Relaxed surfaces of ZrSe2O6 (R-3)

Miller indices refer to the conventional cell with roughly a = 5.2 Å, c = 18.6 Å. A slab's termination, or an adsorbate's site, needn't be the most stable one. Unless it was free, the lattice is the bulk crystal's, which may come from another functional.

A (0001) slab (18 O, 6 Se and 3 Zr atoms), relaxed in r2SCAN+rVV10:
27
Lattice="5.2227 0 0 -2.6114 4.523 0 0 0 31.275" pbc="T T F"
Se 0 0 7.497
O -0.554 1.42 8.227
O 1.659 3.333 8.227
O -1.105 4.293 8.227
Zr 0 3.015 9.444
O 3.164 0.086 10.665
O 1.103 1.74 10.665
O 3.566 2.698 10.665
Se 2.611 1.508 11.402
Se 0 3.015 13.681
O -0.954 1.825 14.417
O 1.508 2.784 14.417
O -0.554 4.437 14.417
Zr 2.611 1.508 15.637
O 3.715 0.231 16.858
O 0.954 1.19 16.858
O 3.165 3.101 16.858
Se 0 0 17.594
Se 2.611 1.508 19.873
O 1.657 0.318 20.61
O 4.119 1.276 20.61
O 2.058 2.93 20.61
Zr 0 0 21.831
O 0.554 1.595 23.048
O -1.507 3.246 23.048
O 0.953 4.205 23.048
Se 0 3.015 23.778
